Relaxed crystal structures

Sc2TcAl (Fm-3m), relaxed in r2SCAN+rVV10:
{"group": "Fm-3m", "cell": {"a": 6.585}, "sites": [["Sc", "8c", 0.25, 0.25, 0.25], ["Al", "4a", 0, 0, 0], ["Tc", "4b", 0.5, 0.5, 0.5]]}

Sc2CoCu (Fm-3m), relaxed in r2SCAN+rVV10:
{"group": "Fm-3m", "cell": {"a": 6.368}, "sites": [["Sc", "8c", 0.25, 0.25, 0.25], ["Cu", "4a", 0, 0, 0], ["Co", "4b", 0.5, 0.5, 0.5]]}

Sc2CoCu (P4/mmm), relaxed in r2SCAN+rVV10:
{"group": "P4/mmm", "cell": {"a": 3.17, "c": 6.414}, "sites": [["Co", "1a", 0, 0, 0], ["Cu", "1b", 0, 0, 0.5], ["Sc", "2h", 0.5, 0.5, 0.2386]]}

ScNb2Al (Fm-3m), relaxed in r2SCAN+rVV10:
{"group": "Fm-3m", "cell": {"a": 6.661}, "sites": [["Nb", "8c", 0.25, 0.25, 0.25], ["Al", "4a", 0, 0, 0], ["Sc", "4b", 0.5, 0.5, 0.5]]}

ScNb2Al (F-43m), relaxed in r2SCAN+rVV10:
{"group": "F-43m", "cell": {"a": 6.642}, "sites": [["Nb", "4a", 0, 0, 0], ["Nb", "4c", 0.25, 0.25, 0.25], ["Al", "4b", 0.5, 0.5, 0.5], ["Sc", "4d", 0.75, 0.75, 0.75]]}

Sc2GeTe (R-3m), relaxed in r2SCAN+rVV10:
{"group": "R-3m", "cell": {"a": 3.998, "c": 20.044}, "sites": [["Ge", "3a", 0, 0, 0], ["Te", "3b", 0, 0, 0.5], ["Sc", "6c", 0, 0, 0.261]]}

ScZrTcZn (F-43m), relaxed in r2SCAN:
{"group": "F-43m", "cell": {"a": 6.577}, "sites": [["Zn", "4a", 0, 0, 0], ["Tc", "4b", 0.5, 0.5, 0.5], ["Sc", "4c", 0.25, 0.25, 0.25], ["Zr", "4d", 0.75, 0.75, 0.75]]}

Sc3Tc (P4/mmm), relaxed in r2SCAN:
{"group": "P4/mmm", "cell": {"a": 3.304, "c": 7.784}, "sites": [["Tc", "1a", 0, 0, 0], ["Sc", "1b", 0, 0, 0.5], ["Sc", "2h", 0.5, 0.5, 0.1921]]}

CuScTe2 (P3m1), relaxed in r2SCAN:
{"group": "P3m1", "cell": {"a": 4.21, "c": 6.763}, "sites": [["Sc", "1a", 0, 0, 0], ["Te", "1b", "1/3", "2/3", 0.2626], ["Te", "1c", "2/3", "1/3", 0.7662], ["Cu", "1c", "2/3", "1/3", 0.386]]}

ScBi (P63/mmc), relaxed in r2SCAN+rVV10:
{"group": "P6_3/mmc", "cell": {"a": 4.232, "c": 7.036}, "sites": [["Sc", "2a", 0, 0, 0], ["Bi", "2c", "1/3", "2/3", 0.25]]}

Sc2GeTe (P-6m2), relaxed in r2SCAN+rVV10:
{"group": "P-6m2", "cell": {"a": 3.983, "c": 6.892}, "sites": [["Sc", "2g", 0, 0, 0.2266], ["Ge", "1c", "1/3", "2/3", 0], ["Te", "1f", "2/3", "1/3", 0.5]]}

ScMgSbTe (P3m1), relaxed in r2SCAN+rVV10:
{"group": "P3m1", "cell": {"a": 4.174, "c": 6.888}, "sites": [["Sc", "1a", 0, 0, 0], ["Mg", "1a", 0, 0, 0.4753], ["Sb", "1b", "1/3", "2/3", 0.2358], ["Te", "1c", "2/3", "1/3", 0.7387]]}

Sc2SnTe (P-6m2), relaxed in r2SCAN:
{"group": "P-6m2", "cell": {"a": 4.155, "c": 7.028}, "sites": [["Sc", "2g", 0, 0, 0.2408], ["Sn", "1c", "1/3", "2/3", 0], ["Te", "1f", "2/3", "1/3", 0.5]]}

Sc2PbTe (P-6m2), relaxed in r2SCAN+rVV10:
{"group": "P-6m2", "cell": {"a": 4.164, "c": 7.016}, "sites": [["Sc", "2g", 0, 0, 0.2435], ["Pb", "1c", "1/3", "2/3", 0], ["Te", "1f", "2/3", "1/3", 0.5]]}
